Relaxed surfaces of AlTaFe2 (P3m1)

Miller indices refer to the conventional cell with roughly a = 4.8 Å, c = 7.8 Å. A slab's termination, or an adsorbate's site, needn't be the most stable one. Unless it was free, the lattice is the bulk crystal's, which may come from another functional.

A (0001) slab (6 Al, 12 Fe and 6 Ta atoms, net moment 1.3 μB), relaxed in r2SCAN with the first 8 atoms held:
24
Lattice="4.851 0 0 -2.4255 4.2011 0 0 0 29.2663" pbc="T T F"
Ta 2.426 1.4 12.929
Al 0 0 13.401
Al 0 2.801 13.896
Fe 1.256 0.725 15.37
Fe 3.595 0.725 15.37
Fe 2.426 2.751 15.37
Ta 0 2.801 16.809
Al 0 0 17.359
Fe 1.231 0.711 7.489
Fe 3.62 0.711 7.489
Fe 2.426 2.779 7.489
Ta 0 2.801 8.859
Al 0 0 9.475
Ta 2.426 1.4 9.933
Fe 0 1.449 11.443
Fe -1.171 3.477 11.443
Fe 1.171 3.477 11.443
Ta 2.426 1.4 17.873
Fe 0 1.417 19.383
Fe -1.198 3.493 19.383
Fe 1.198 3.493 19.383
Ta 2.426 1.4 20.715
Al 0 0 21.583
Al 0 2.801 21.598

A (10-10) slab (9 Al, 18 Fe and 9 Ta atoms), relaxed in r2SCAN with the first 12 atoms held:
36
Lattice="4.851 0 0 0 7.9198 0 0 0 26.7803" pbc="T T F"
Fe 1.173 5.958 11.651
Fe 3.678 5.958 11.651
Al 0 0.495 12.328
Ta 0 3.407 12.328
Fe 2.426 1.968 12.379
Ta 2.426 4.473 13.729
Fe 0 5.958 13.683
Ta 2.426 7.447 13.729
Fe 1.256 1.968 14.404
Fe 3.595 1.968 14.404
Al 0 0 15.129
Al 0 3.957 15.129
Fe 1.195 5.932 7.559
Fe 3.656 5.932 7.559
Fe 0 1.985 8.108
Al 2.426 0.476 8.243
Ta 2.426 3.421 8.242
Ta 0 4.411 9.502
Fe 2.426 5.963 9.502
Ta 0 7.446 9.513
Fe 1.169 1.965 10.171
Fe 3.682 1.965 10.171
Al 2.426 0.007 10.941
Al 2.426 3.956 10.943
Fe 1.249 5.97 15.878
Fe 3.602 5.97 15.878
Al 2.426 0.504 16.495
Ta 2.426 3.425 16.533
Fe 0 1.953 16.584
Ta 0 4.488 17.882
Fe 2.426 5.992 17.912
Ta 0 7.511 17.878
Fe 1.216 2.039 18.569
Fe 3.635 2.039 18.569
Al 2.426 0.012 19.3
Al 2.426 4.079 19.324

A (01-11) slab (9 Al, 18 Fe and 9 Ta atoms, net moment 2 μB), relaxed in r2SCAN with the first 12 atoms held:
36
Lattice="4.851 0 0 -2.4255 8.9651 0 0 0 25.4066" pbc="T T F"
Al 0 3.062 11.161
Fe 1.173 0.575 11.714
Fe 3.678 0.575 11.714
Al 0 7.433 12.013
Fe -1.256 5.336 12.304
Fe 1.256 5.336 12.304
Ta 2.426 2.863 12.852
Fe 0 1.527 13.509
Ta 2.426 7.604 13.508
Al 0 3.937 13.867
Ta 2.426 0.236 14.245
Fe 0 6.356 14.226
Al 2.426 1.113 7.717
Al 2.426 5.516 8.132
Fe -1.217 7.719 8.065
Fe 1.217 7.719 8.065
Fe 1.177 3.344 8.574
Fe 3.674 3.344 8.574
Ta 0 0.936 9.164
Ta 0 5.649 9.679
Fe 0 8.536 9.853
Al 2.426 1.999 10.21
Fe 2.426 4.423 10.447
Ta 2.426 7.212 10.521
Al 2.426 5.017 14.879
Fe 1.249 2.556 15.426
Fe 3.602 2.556 15.426
Al 0 0.402 15.65
Fe -1.184 7.268 16.092
Fe 1.184 7.268 16.092
Ta 0 4.871 16.538
Ta 2.426 0.608 17.091
Fe 2.426 3.435 17.303
Ta 0 2.193 17.682
Al 2.426 5.826 17.72
Fe 2.426 8.484 17.926

A (10-11) slab (9 Al, 18 Fe and 9 Ta atoms, net moment 0.3 μB), relaxed in r2SCAN with the first 12 atoms held:
36
Lattice="4.851 0 0 2.4255 8.9651 0 0 0 25.4241" pbc="T T F"
Fe 2.426 3.973 11.207
Al 2.426 6.777 11.161
Al 2.426 1.527 11.547
Ta 4.851 5.266 11.945
Fe 4.851 8.055 11.896
Ta 4.851 0.385 12.526
Fe 1.173 2.956 13.123
Fe 3.678 2.956 13.123
Al 2.426 5.027 13.404
Fe 3.682 7.106 13.685
Fe 6.02 7.106 13.685
Ta 2.426 0.671 14.263
Fe 4.851 6.051 7.543
Al 4.851 3.467 7.739
Al 4.851 8.708 7.677
Fe 4.851 1.033 8.139
Ta 2.426 7.24 8.326
Ta 2.426 2.396 8.854
Fe 3.594 4.906 9.342
Fe 6.108 4.906 9.342
Al 4.851 6.97 9.751
Fe 1.161 0.096 9.976
Fe 3.69 0.096 9.976
Ta 4.851 2.609 10.504
Al 4.851 4.786 14.876
Fe 4.851 2.069 14.992
Al 2.426 8.546 15.192
Fe 2.426 6.093 15.609
Ta 2.426 3.265 15.846
Ta 4.851 7.421 16.181
Fe 1.233 0.94 16.822
Fe 3.618 0.94 16.822
Al 4.851 3.069 17.385
Fe 3.63 5.259 17.395
Fe 6.072 5.259 17.395
Ta 2.426 7.628 17.715
